Relaxed structures from a DFT study of F on Se's site at the coherent twin boundary on (111) in ZnSe (F-43m)

They can include metastable forms and reference structures, such as a clean host or a free molecule. Learned potentials proposed many of the starting structures, and made any amorphous part.

A guest at one site (FSe119Zn120, charge +1), relaxed in r2SCAN:
240
Lattice="12.0207 -6.9402 0 0 13.8803 0 0 0 32.7394" pbc="T T T"
Se 6.015 -3.469 2.442
Se 10.008 -3.461 2.432
Se 0 0.003 2.445
Se 4.007 0.003 2.445
Se 8.014 0.004 2.437
Se 12.018 0.004 2.431
Se 2.004 3.474 2.438
Se 6.02 3.479 2.432
Se 10.013 3.471 2.442
Se 4.01 6.944 2.431
Se 8.014 6.944 2.437
Se 2.004 10.403 2.439
Zn 12.005 -4.611 3.218
Zn 6.017 -1.156 3.242
Zn 10.018 -1.15 3.246
Zn 4.023 2.329 3.218
Zn 12.014 2.312 3.245
Zn 2.004 5.795 3.229
Zn 6.01 5.791 3.246
Zn 10.011 5.784 3.242
Zn 4.014 9.253 3.245
Zn 2.004 12.71 3.223
Zn 8.016 -4.629 3.255
Zn 8.012 2.312 3.255
Se 8.028 -4.63 5.72
Se 11.985 -4.593 5.709
Se 6.025 -1.16 5.709
Se 10.019 -1.152 5.707
Se 4.043 2.347 5.709
Se 8 2.31 5.72
Se 12.015 2.31 5.709
Se 2.004 5.809 5.692
Se 6.009 5.788 5.707
Se 10.004 5.78 5.709
Se 4.014 9.25 5.709
Se 2.004 12.7 5.722
Zn 2.004 1.182 6.041
Zn 4.04 -2.326 6.508
Zn 8.029 -2.318 6.539
Zn 10.007 1.157 6.537
Zn 7.999 4.622 6.54
Zn 11.988 4.614 6.508
Zn 0.015 4.678 6.537
Zn 3.993 4.678 6.537
Zn 2.004 8.112 6.538
Zn 6.022 8.097 6.537
Zn 6.021 1.132 6.56
Zn 10.007 8.072 6.56
Se 10.154 -5.764 9.011
Se 4.048 -2.32 8.979
Se 8.014 -2.313 8.998
Se 9.968 1.149 8.997
Se 5.875 1.176 9.011
Se 0.027 4.644 8.988
Se 3.981 4.645 8.988
Se 8.014 4.627 8.998
Se 11.981 4.62 8.979
Se 2.004 8.129 8.997
Se 6.061 8.089 8.997
F 2.004 1.7 9.346
Zn 8.087 -4.632 9.818
Zn 10.02 -1.168 9.825
Zn 6.035 -1.127 9.846
Zn 7.942 2.308 9.818
Zn 11.977 2.281 9.823
Zn 0.165 2.36 9.838
Zn 3.844 2.361 9.839
Zn 2.004 5.826 9.831
Zn 6.008 5.772 9.825
Zn 9.993 5.814 9.846
Zn 4.051 9.221 9.823
Zn 2.004 12.239 9.989
Se 2.004 -1.152 12.308
Se 6.022 -1.168 12.279
Se 10.025 -1.163 12.269
Se 0.03 2.304 12.269
Se 3.977 2.304 12.269
Se 7.998 2.302 12.263
Se 12.016 2.311 12.268
Se 2.004 5.784 12.275
Se 6.003 5.777 12.269
Se 10.006 5.772 12.279
Se 8.03 9.242 12.263
Se 4.012 9.251 12.268
Zn 10.03 -3.478 13.086
Zn 4.043 0.003 13.107
Zn 8.026 -0.005 13.103
Zn 2.004 3.479 13.132
Zn 5.998 3.463 13.086
Zn 10.004 3.453 13.096
Zn 0.002 6.936 13.103
Zn 4.006 6.936 13.103
Zn 8.002 6.935 13.103
Zn 11.985 6.943 13.106
Zn 2.004 10.381 13.122
Zn 6.024 10.393 13.096
Se 10.024 -3.479 15.532
Se 4.006 -0.006 15.544
Se 8.016 -0.006 15.544
Se 12.019 -0.003 15.546
Se 6.004 3.462 15.532
Se 10.012 3.463 15.539
Se 4.008 6.937 15.546
Se 8.012 6.934 15.544
Se 6.016 10.403 15.539
Se 0.001 13.874 15.544
Se 2.004 3.471 15.563
Se 2.004 10.402 15.553
Zn 8.021 -2.322 16.363
Zn 12.015 -2.314 16.375
Zn 2.004 1.154 16.372
Zn 6.013 1.152 16.368
Zn 10.017 1.152 16.372
Zn 4.013 4.626 16.375
Zn 8.007 4.618 16.363
Zn 12.014 4.619 16.368
Zn 2.004 8.085 16.375
Zn 6.011 8.092 16.372
Zn 10.015 8.093 16.368
Zn 4.014 11.559 16.368
Se 8.016 -2.319 18.81
Se 12.019 -2.317 18.818
Se 2.003 1.151 18.815
Se 6.01 1.152 18.812
Se 10.016 1.153 18.816
Se 4.009 4.623 18.818
Se 8.012 4.622 18.81
Se 2.003 8.092 18.818
Se 6.011 8.093 18.816
Se 10.017 8.092 18.812
Se -0.001 11.562 18.812
Se 4.008 11.562 18.812
Zn 6.012 -1.162 19.633
Zn 10.016 -1.16 19.638
Zn -0.001 2.309 19.636
Zn 4.007 2.309 19.636
Zn 8.013 2.31 19.635
Zn 2.003 5.779 19.638
Zn 6.012 5.78 19.638
Zn 10.015 5.778 19.633
Zn -0.001 9.249 19.637
Zn 4.008 9.249 19.637
Zn 8.015 9.25 19.635
Zn 2.003 12.718 19.634
Se 6.011 -1.16 22.082
Se 10.016 -1.159 22.086
Se 0 2.31 22.084
Se 4.007 2.31 22.084
Se 8.013 2.311 22.084
Se 2.003 5.78 22.086
Se 6.011 5.781 22.086
Se 10.017 5.78 22.082
Se 0 9.251 22.085
Se 4.007 9.251 22.085
Se 8.014 9.251 22.084
Se 2.003 12.72 22.083
Zn 10.017 -3.473 22.907
Zn 4.007 -0.004 22.906
Zn 8.013 -0.003 22.907
Zn 2.003 3.466 22.907
Zn 6.01 3.467 22.907
Zn 10.016 3.467 22.907
Zn -0.001 6.937 22.907
Zn 4.007 6.937 22.907
Zn 8.015 6.938 22.907
Zn 2.003 10.407 22.908
Zn 6.011 10.408 22.907
Zn 0 13.876 22.906
Se 6.011 -3.472 25.365
Se 10.018 -3.472 25.366
Se 4.006 -0.002 25.365
Se 8.013 -0.002 25.366
Se 2.003 3.468 25.366
Se 6.01 3.468 25.366
Se 10.016 3.468 25.365
Se 0 6.939 25.366
Se 4.007 6.939 25.366
Se 8.014 6.939 25.366
Se 2.003 10.409 25.366
Se 0 13.878 25.365
Zn 8.014 -4.628 26.18
Zn 6.01 -1.158 26.18
Zn 10.017 -1.158 26.18
Zn 0 2.311 26.18
Zn 4.007 2.311 26.18
Zn 8.013 2.312 26.18
Zn 2.003 5.782 26.18
Zn 6.01 5.782 26.18
Zn 10.018 5.782 26.18
Zn -0.001 9.253 26.18
Zn 4.007 9.253 26.18
Zn 2.003 12.722 26.181
Se 8.015 -4.627 28.636
Se 2.003 -1.158 28.638
Se 6.01 -1.157 28.637
Se 10.017 -1.157 28.636
Se 0 2.313 28.637
Se 4.006 2.313 28.637
Se 8.012 2.313 28.636
Se 2.003 5.784 28.636
Se 6.01 5.784 28.636
Se 10.018 5.783 28.637
Se -0.001 9.254 28.637
Se 4.007 9.254 28.637
Zn 10.018 -5.784 29.446
Zn 4.007 -2.313 29.448
Zn 8.013 -2.313 29.444
Zn 2.003 1.156 29.446
Zn 6.01 1.156 29.446
Zn 10.016 1.157 29.444
Zn 0 4.627 29.444
Zn 4.007 4.627 29.444
Zn 8.014 4.627 29.444
Zn 2.003 8.098 29.444
Zn 6.011 8.097 29.444
Zn 0 11.567 29.448
Se 10.018 -5.783 31.908
Se 4.008 -2.312 31.911
Se 8.012 -2.311 31.905
Se 2.003 1.157 31.909
Se 6.009 1.157 31.908
Se 10.016 1.159 31.905
Se 0 4.628 31.905
Se 4.007 4.628 31.905
Se 8.015 4.629 31.905
Se 2.003 8.098 31.905
Se 6.012 8.099 31.905
Se -0.001 11.568 31.911
Zn 6.013 -3.47 32.716
Zn 10.016 -3.468 32.706
Zn 0 0.001 32.714
Zn 4.007 0.001 32.714
Zn 8.014 0.002 32.713
Zn 12.019 0.003 32.708
Zn 2.004 3.472 32.709
Zn 6.012 3.473 32.706
Zn 10.015 3.47 32.716
Zn 4.009 6.943 32.708
Zn 8.013 6.942 32.713
Zn 2.004 10.411 32.711

A guest at one site (FSe119Zn120, charge +1), relaxed in r2SCAN:
240
Lattice="12.0207 -6.9402 0 0 13.8803 0 0 0 32.7394" pbc="T T T"
Zn 2.054 3.441 0.048
Se 10.049 -3.482 2.441
Se 8.034 -0.011 2.44
Se 10.052 3.463 2.426
Se 0.026 6.919 2.441
Se 4.018 6.941 2.433
Se 8.031 6.931 2.435
Se 2.021 10.4 2.435
Se 6.035 10.384 2.426
Se 0.005 13.871 2.433
Se 4.032 -0.022 2.464
Se 2.106 3.411 2.546
Se 6.042 3.46 2.464
Zn 8.04 -4.638 3.241
Zn 6.038 -1.196 3.231
Zn 10.036 -1.167 3.245
Zn 0.033 2.299 3.224
Zn 8.062 2.309 3.231
Zn 2.033 5.762 3.224
Zn 6.017 5.786 3.21
Zn 10.026 5.768 3.247
Zn 0.023 9.237 3.241
Zn 4.025 9.255 3.247
Zn 2.005 12.717 3.21
Zn 4.135 2.24 3.366
F 4.463 2.05 5.348
Se 8.007 -4.599 5.702
Se 11.996 -4.598 5.701
Se 5.989 -1.158 5.685
Se 10.017 -1.156 5.707
Se 8.005 2.334 5.685
Se 11.994 2.306 5.702
Se 1.967 5.792 5.701
Se 6.047 5.803 5.687
Se 10.015 5.795 5.708
Se 3.996 9.25 5.708
Se 2.005 12.683 5.686
Zn 5.964 1.184 6.366
Zn 8.005 -2.284 6.541
Zn 9.988 1.15 6.541
Zn 11.994 4.601 6.538
Zn 1.975 8.129 6.544
Zn 6.02 8.134 6.538
Zn 9.976 8.106 6.544
Zn 11.993 -2.297 6.597
Zn 8.035 4.624 6.558
Zn 4.021 11.551 6.558
Zn 1.586 0.907 6.701
Zn 4.014 5.115 6.701
Se 5.959 1.187 8.854
Se 7.99 -2.292 8.99
Se 12 -2.301 9.028
Se 1.975 1.161 9.033
Se 9.987 1.167 8.99
Se 7.997 4.641 8.999
Se 11.999 4.634 8.992
Se 3.989 4.65 9.033
Se 1.982 8.112 8.996
Se 5.994 8.112 8.992
Se 9.993 8.109 8.996
Se 3.987 11.575 8.999
Zn 7.992 -4.603 9.828
Zn 5.985 -1.113 9.783
Zn 9.984 -1.137 9.836
Zn 4.024 2.304 9.806
Zn 7.964 2.314 9.783
Zn 11.989 2.321 9.828
Zn 6.02 5.815 9.849
Zn 10.002 5.795 9.832
Zn 3.989 9.262 9.832
Zn 1.981 12.7 9.849
Zn 11.972 -4.61 9.857
Zn 1.965 5.818 9.857
Se 5.992 -1.13 12.234
Se 3.987 2.325 12.242
Se 7.982 2.316 12.234
Se 7.995 -4.611 12.268
Se 11.999 -4.62 12.288
Se 9.998 -1.145 12.275
Se 11.998 2.322 12.268
Se 1.988 5.799 12.288
Se 5.995 5.798 12.281
Se 9.997 5.792 12.271
Se 3.99 9.267 12.271
Se 1.984 12.73 12.281
Zn 9.994 -3.456 13.106
Zn 5.993 -3.443 13.082
Zn 3.995 0.01 13.088
Zn 7.991 0.013 13.09
Zn 11.997 0.013 13.106
Zn 1.986 3.48 13.096
Zn 5.996 3.476 13.088
Zn 9.985 3.472 13.082
Zn 11.998 6.942 13.107
Zn 3.994 6.959 13.107
Zn 8.001 6.958 13.102
Zn 1.982 10.413 13.102
Se 5.998 -3.455 15.53
Se 10.004 -3.462 15.547
Se 3.995 0.01 15.532
Se 7.999 0.009 15.534
Se 12.008 0.008 15.547
Se 1.995 3.475 15.539
Se 5.996 3.476 15.532
Se 9.998 3.474 15.53
Se 12.007 6.945 15.548
Se 3.996 6.95 15.548
Se 8.002 6.95 15.544
Se 1.989 10.416 15.544
Zn 10.005 -5.776 16.371
Zn 3.995 -2.304 16.361
Zn 8 -2.303 16.364
Zn 12.011 -2.308 16.366
Zn 1.993 1.162 16.365
Zn 5.998 1.164 16.363
Zn 10.001 1.164 16.365
Zn 3.997 4.634 16.365
Zn 8 4.633 16.361
Zn 12.002 4.628 16.364
Zn 1.991 8.104 16.371
Zn 6 8.113 16.364
Se 10.011 -5.78 18.817
Se 4.001 -2.308 18.81
Se 8.007 -2.308 18.812
Se 12.016 -2.31 18.814
Se 1.998 1.16 18.812
Se 6.003 1.161 18.81
Se 10.009 1.16 18.812
Se 4.001 4.63 18.812
Se 8.006 4.63 18.81
Se 12.012 4.628 18.812
Se 1.997 8.101 18.817
Se 6.005 8.104 18.812
Zn 8.008 -4.621 19.635
Zn 12.016 -4.624 19.635
Zn 6.004 -1.152 19.633
Zn 10.012 -1.153 19.632
Zn 4.001 2.317 19.633
Zn 8.007 2.317 19.633
Zn 12.013 2.316 19.635
Zn 1.999 5.786 19.635
Zn 6.005 5.789 19.631
Zn 10.01 5.786 19.633
Zn 4.001 9.259 19.633
Zn 1.996 12.726 19.631
Se 8.014 -4.626 22.086
Se 2.003 -1.156 22.083
Se 6.011 -1.155 22.085
Se 10.018 -1.157 22.084
Se 0.001 2.313 22.086
Se 4.007 2.313 22.085
Se 8.013 2.312 22.085
Se 2.004 5.783 22.086
Se 6.01 5.784 22.083
Se 10.017 5.783 22.085
Se -0.001 9.253 22.086
Se 4.007 9.254 22.085
Zn 6.011 -3.469 22.906
Zn 10.019 -3.47 22.907
Zn 0 -0.001 22.908
Zn 4.007 0 22.906
Zn 8.016 -0.001 22.909
Zn 2.005 3.469 22.908
Zn 6.011 3.47 22.906
Zn 10.017 3.469 22.906
Zn 0.001 6.939 22.908
Zn 4.008 6.94 22.908
Zn 8.013 6.94 22.906
Zn 2.004 10.411 22.906
Se 6.017 -3.473 25.367
Se 10.026 -3.475 25.369
Se 0.006 -0.003 25.369
Se 4.015 -0.003 25.368
Se 8.025 -0.007 25.371
Se 2.011 3.466 25.37
Se 6.017 3.465 25.368
Se 10.023 3.466 25.367
Se 0.008 6.935 25.369
Se 4.013 6.937 25.369
Se 8.018 6.935 25.367
Se 2.01 10.409 25.367
Zn 8.021 -4.631 26.178
Zn 2.011 -1.158 26.183
Zn 6.019 -1.16 26.182
Zn 10.03 -1.164 26.19
Zn 0.009 2.31 26.186
Zn 4.015 2.309 26.184
Zn 8.021 2.308 26.183
Zn 2.011 5.778 26.186
Zn 6.016 5.778 26.183
Zn 10.022 5.779 26.181
Zn 0.007 9.25 26.178
Zn 4.014 9.252 26.18
Se 8.026 -4.634 28.636
Se 2.018 -1.159 28.642
Se 6.026 -1.164 28.642
Se 0.015 2.305 28.646
Se 4.021 2.305 28.645
Se 8.028 2.303 28.642
Se 2.018 5.775 28.646
Se 6.02 5.772 28.642
Se 10.026 5.775 28.639
Se 0.012 9.247 28.636
Se 4.019 9.25 28.639
Se 10.043 -1.171 28.651
Zn 8.032 -2.321 29.446
Zn 10.033 1.145 29.446
Zn 2.017 8.091 29.443
Zn 6.023 8.088 29.44
Zn 10.029 8.088 29.443
Zn 0.014 11.561 29.44
Zn 4.021 -2.317 29.45
Zn 6.025 1.149 29.452
Zn 2.019 1.153 29.458
Zn 0.026 4.612 29.474
Zn 4.018 4.616 29.458
Zn 8.024 4.616 29.45
Se 10.032 -5.793 31.906
Se 4.027 -2.316 31.915
Se 8.039 -2.325 31.909
Se 2.024 1.149 31.926
Se 6.03 1.145 31.917
Se 10.04 1.141 31.909
Se 0.049 4.599 31.945
Se 4.024 4.613 31.926
Se 8.026 4.611 31.915
Se 2.019 8.089 31.906
Se 6.028 8.085 31.902
Se 0.019 11.558 31.902
Zn 6.031 -3.482 32.703
Zn 10.042 -3.48 32.715
Zn 4.028 -0.003 32.729
Zn 8.037 -0.013 32.716
Zn 6.024 3.454 32.729
Zn 10.038 3.459 32.703
Zn 0.022 6.924 32.715
Zn 4.023 6.935 32.705
Zn 8.03 6.928 32.708
Zn 2.022 10.402 32.708
Zn 0.013 13.869 32.705

A guest at one site (FSe119Zn120, charge +1), relaxed in r2SCAN:
240
Lattice="12.0207 -6.9402 0 0 13.8803 0 0 0 32.7394" pbc="T T T"
Se 6.012 -3.469 2.439
Se 10.018 -3.47 2.44
Se 0 0.001 2.441
Se 4.007 0.001 2.44
Se 8.014 0.001 2.438
Se 2.004 3.47 2.44
Se 6.01 3.471 2.439
Se 10.017 3.471 2.44
Se 0 6.941 2.44
Se 4.007 6.941 2.438
Se 8.014 6.941 2.44
Se 2.004 10.412 2.44
Zn 2.004 -1.155 3.248
Zn 6.011 -1.156 3.247
Zn 10.017 -1.156 3.247
Zn 0 2.314 3.249
Zn 8.013 2.314 3.246
Zn 2.004 5.784 3.247
Zn 6.01 5.785 3.247
Zn 10.017 5.785 3.248
Zn 0 9.255 3.248
Zn 4.008 9.255 3.246
Zn 8.014 -4.626 3.25
Zn 4.007 2.315 3.25
Se 8.014 -4.623 5.712
Se 2.004 -1.153 5.71
Se 6.012 -1.154 5.708
Se 10.016 -1.155 5.708
Se 0 2.317 5.712
Se 4.007 2.317 5.712
Se 8.013 2.315 5.707
Se 2.006 5.785 5.708
Se 6.01 5.787 5.708
Se 10.017 5.787 5.71
Se 0 9.256 5.709
Se 4.009 9.256 5.707
Zn 10.017 -5.78 6.521
Zn 4.009 -2.312 6.515
Zn 8.013 -2.309 6.525
Zn 2.004 1.16 6.521
Zn 6.011 1.159 6.521
Zn 10.016 1.159 6.516
Zn 0 4.633 6.515
Zn 4.009 4.631 6.525
Zn 8.012 4.628 6.515
Zn 2.006 8.099 6.517
Zn 6.011 8.099 6.521
Zn 0 11.57 6.516
Se 10.018 -5.778 8.996
Se 4.016 -2.315 8.987
Se 8.01 -2.306 8.995
Se 2.004 1.162 8.996
Se 6.01 1.16 8.991
Se 10.014 1.159 8.986
Se 0 4.645 8.987
Se 4.011 4.634 8.995
Se 8.005 4.625 8.987
Se 2.008 8.099 8.986
Se 6.011 8.1 8.991
Se 0 11.571 8.991
Zn 8.009 -4.619 9.798
Zn 2.019 -1.161 9.772
Zn 10.012 -1.15 9.803
Zn 6.009 -1.148 9.81
Zn 0 2.339 9.774
Zn 4.012 2.321 9.798
Zn 8.013 2.313 9.802
Zn 2.009 5.79 9.803
Zn 6.012 5.793 9.81
Zn 10.002 5.779 9.772
Zn 0 9.25 9.777
Zn 4.008 9.253 9.802
Se 0 9.232 12.243
Se 8.002 -4.615 12.262
Se 2.033 -1.172 12.264
Se 5.996 -1.145 12.274
Se 10.011 -1.149 12.266
Se 4.019 2.325 12.262
Se 8.014 2.316 12.265
Se 0 2.366 12.262
Se 2.01 5.791 12.266
Se 6.025 5.796 12.274
Se 9.989 5.769 12.264
Se 4.008 9.256 12.265
Zn 0 0.016 12.584
Zn 6.002 -3.456 13.088
Zn 9.98 -3.452 13.088
Zn 4.02 0.035 13.109
Zn 8.006 0.003 13.088
Zn 10.037 3.434 13.054
Zn 2.041 3.488 13.088
Zn 6.019 3.484 13.088
Zn 0 6.923 13.089
Zn 4.015 6.943 13.088
Zn 8.001 6.975 13.109
Zn 1.985 10.374 13.054
Se 6.008 -3.47 15.541
Se 10.041 -3.459 15.534
Se 7.964 -0.008 15.542
Se 1.98 3.481 15.534
Se 6.012 3.47 15.541
Se 9.983 3.46 15.519
Se 4.057 6.932 15.542
Se 0 6.968 15.542
Se 2.038 10.4 15.519
Se 3.872 0.022 15.556
Se 8.149 6.962 15.556
F 0 0.538 15.902
Zn 10.181 -5.74 16.391
Zn 4.028 -2.285 16.382
Zn 8.015 -2.326 16.368
Zn 9.975 1.123 16.365
Zn 1.84 1.2 16.391
Zn 5.938 1.151 16.363
Zn 4.006 4.614 16.368
Zn 0 4.664 16.368
Zn 7.993 4.655 16.382
Zn 2.046 8.063 16.365
Zn 6.083 8.092 16.363
Zn 0 11.083 16.538
Se 10.046 -5.794 18.819
Se 8.02 -2.32 18.813
Se 1.975 1.146 18.82
Se 5.995 1.146 18.808
Se 10.013 1.153 18.811
Se 0 4.625 18.816
Se 4.001 4.62 18.813
Se 8.004 4.615 18.818
Se 2.008 8.093 18.811
Se 6.026 8.086 18.808
Se 4.017 11.556 18.818
Se 0 11.571 18.856
Zn 8.025 -4.634 19.632
Zn 6.02 -1.163 19.645
Zn 10.019 -1.163 19.645
Zn 3.996 2.306 19.632
Zn 8.001 2.297 19.639
Zn 2.001 5.777 19.645
Zn 6.001 5.777 19.645
Zn 4.02 9.237 19.639
Zn 2.04 -1.155 19.653
Zn 0 2.322 19.678
Zn 9.981 5.785 19.653
Zn 0 9.222 19.666
Se 6.012 -1.163 22.087
Se 10.016 -1.161 22.088
Se 0 2.315 22.109
Se 4.001 2.305 22.078
Se 8.009 2.306 22.082
Se 2.005 5.78 22.088
Se 6.009 5.777 22.087
Se 10.018 5.777 22.089
Se 0 9.244 22.097
Se 4.012 9.246 22.081
Se 8.02 9.245 22.078
Se 2.003 12.717 22.089
Zn 10.011 -3.471 22.924
Zn 4.01 -0.005 22.918
Zn 8.013 -0.005 22.919
Zn 2.009 3.469 22.924
Zn 6.005 3.462 22.912
Zn 10.01 3.461 22.917
Zn 0 6.927 22.924
Zn 4.007 6.935 22.919
Zn 8.011 6.935 22.918
Zn 2.011 10.401 22.917
Zn 6.016 10.402 22.912
Zn 0 13.877 22.921
Se 10.015 -3.474 25.373
Se 4.007 -0.004 25.367
Se 8.014 -0.004 25.369
Se 2.005 3.467 25.373
Se 6.009 3.465 25.364
Se 10.016 3.465 25.367
Se 0 6.935 25.372
Se 4.007 6.936 25.369
Se 8.013 6.936 25.367
Se 2.005 10.405 25.367
Se 6.012 10.405 25.364
Se 0 13.875 25.37
Zn 6.011 -1.162 26.19
Zn 10.016 -1.16 26.195
Zn 0 2.31 26.192
Zn 4.009 2.309 26.193
Zn 8.012 2.309 26.191
Zn 2.005 5.78 26.195
Zn 6.01 5.778 26.19
Zn 10.016 5.779 26.192
Zn 0 9.25 26.191
Zn 4.009 9.25 26.191
Zn 8.012 9.249 26.193
Zn 2.005 12.719 26.192
Se 6.011 -1.16 28.638
Se 10.017 -1.159 28.642
Se 0 2.311 28.64
Se 4.008 2.31 28.64
Se 8.014 2.311 28.639
Se 2.004 5.781 28.642
Se 6.01 5.78 28.638
Se 10.017 5.781 28.639
Se 0 9.252 28.639
Se 4.007 9.251 28.639
Se 8.013 9.25 28.64
Se 2.004 12.721 28.639
Zn 8.014 -2.316 29.457
Zn 2.004 1.154 29.457
Zn 6.011 1.153 29.456
Zn 10.017 1.155 29.456
Zn 0 4.624 29.458
Zn 4.007 4.624 29.457
Zn 8.013 4.624 29.457
Zn 2.004 8.095 29.456
Zn 6.01 8.093 29.456
Zn 10.017 8.094 29.457
Zn 0 11.565 29.456
Zn 4.008 11.564 29.457
Se 10.017 -5.785 31.909
Se 4.007 -2.314 31.909
Se 8.014 -2.315 31.909
Se 2.004 1.155 31.909
Se 6.011 1.155 31.909
Se 10.018 1.156 31.909
Se 0 4.626 31.91
Se 4.007 4.626 31.909
Se 8.014 4.626 31.909
Se 2.003 8.097 31.909
Se 6.01 8.096 31.909
Se 0 11.566 31.909
Zn 6.011 -3.471 32.722
Zn 10.018 -3.471 32.723
Zn 0 -0.001 32.723
Zn 4.007 -0.001 32.723
Zn 8.014 -0.001 32.721
Zn 2.004 3.469 32.723
Zn 6.01 3.469 32.722
Zn 10.017 3.47 32.722
Zn 0 6.94 32.722
Zn 4.007 6.939 32.721
Zn 8.014 6.939 32.723
Zn 2.004 10.41 32.722
